Relaxed crystal structures

Sr2Nd2O5 (Cmcm), relaxed in r2SCAN:
{"group": "Cmcm", "cell": {"a": 3.483, "b": 11.845, "c": 14.687}, "sites": [["Sr", "4a", 0, 0, 0], ["Sr", "4c", 0, 0.5126, 0.25], ["Nd", "8f", 0, 0.2631, 0.115], ["O", "4c", 0, 0.1611, 0.25], ["O", "8f", 0, 0.3508, 0.5449], ["O", "8f", 0, 0.105, 0.6444]]}

Sr2Nd2O5 (R-3m), relaxed in r2SCAN:
{"group": "R-3m", "cell": {"a": 3.773, "c": 35.956}, "sites": [["Sr", "6c", 0, 0, 0.2929], ["Nd", "6c", 0, 0, 0.1234], ["O", "3a", 0, 0, 0], ["O", "6c", 0, 0, 0.4135], ["O", "6c", 0, 0, 0.191]]}

Sr2La2O5 (R-3m), relaxed in r2SCAN:
{"group": "R-3m", "cell": {"a": 3.825, "c": 36.268}, "sites": [["Sr", "6c", 0, 0, 0.2936], ["La", "6c", 0, 0, 0.1224], ["O", "3a", 0, 0, 0], ["O", "6c", 0, 0, 0.4122], ["O", "6c", 0, 0, 0.1915]]}

Sr2Pr2O5 (R-3m), relaxed in r2SCAN:
{"group": "R-3m", "cell": {"a": 3.798, "c": 36.094}, "sites": [["Sr", "6c", 0, 0, 0.2932], ["Pr", "6c", 0, 0, 0.123], ["O", "3a", 0, 0, 0], ["O", "6c", 0, 0, 0.4128], ["O", "6c", 0, 0, 0.1911]]}

Sr3Pr4O9 (P-3m1), relaxed in r2SCAN:
{"group": "P-3m1", "cell": {"a": 3.814, "c": 21.088}, "sites": [["Sr", "2d", "1/3", "2/3", 0.0684], ["Sr", "1b", 0, 0, 0.5], ["Pr", "2c", 0, 0, 0.2098], ["Pr", "2d", "1/3", "2/3", 0.3587], ["O", "1a", 0, 0, 0], ["O", "2d", "1/3", "2/3", 0.8643], ["O", "2d", "1/3", "2/3", 0.2424], ["O", "2c", 0, 0, 0.3261], ["O", "2d", "1/3", "2/3", 0.5672]]}

Sr3Pr4O9 (P-3m1), relaxed in r2SCANh:
{"group": "P-3m1", "cell": {"a": 3.812, "c": 21.06}, "sites": [["Sr", "2d", "1/3", "2/3", 0.0682], ["Sr", "1b", 0, 0, 0.5], ["Pr", "2c", 0, 0, 0.2096], ["Pr", "2d", "1/3", "2/3", 0.3587], ["O", "1a", 0, 0, 0], ["O", "2d", "1/3", "2/3", 0.8647], ["O", "2d", "1/3", "2/3", 0.2422], ["O", "2c", 0, 0, 0.3261], ["O", "2d", "1/3", "2/3", 0.5671]]}

Sr2Y2O5 (Cmcm), relaxed in r2SCAN:
{"group": "Cmcm", "cell": {"a": 3.373, "b": 11.628, "c": 14.213}, "sites": [["Sr", "4a", 0, 0, 0], ["Sr", "4c", 0, 0.5132, 0.25], ["Y", "8f", 0, 0.2632, 0.1146], ["O", "4c", 0, 0.1683, 0.25], ["O", "8f", 0, 0.3473, 0.5478], ["O", "8f", 0, 0.1103, 0.6442]]}

Sr3Pr4O9 (C2/m), relaxed in r2SCAN:
{"group": "C2/m", "cell": {"a": 11.818, "b": 3.511, "c": 13.482, "beta": 102.51}, "sites": [["Sr", "2a", 0, 0, 0], ["Sr", "4i", 0.5588, 0, 0.2838], ["Pr", "4i", 0.7689, 0, 0.1292], ["Pr", "4i", 0.8513, 0, 0.434], ["O", "2d", 0, 0.5, 0.5], ["O", "4i", 0.3634, 0, 0.0488], ["O", "4i", 0.1445, 0, 0.164], ["O", "4i", 0.9117, 0, 0.2795], ["O", "4i", 0.2101, 0, 0.4032]]}
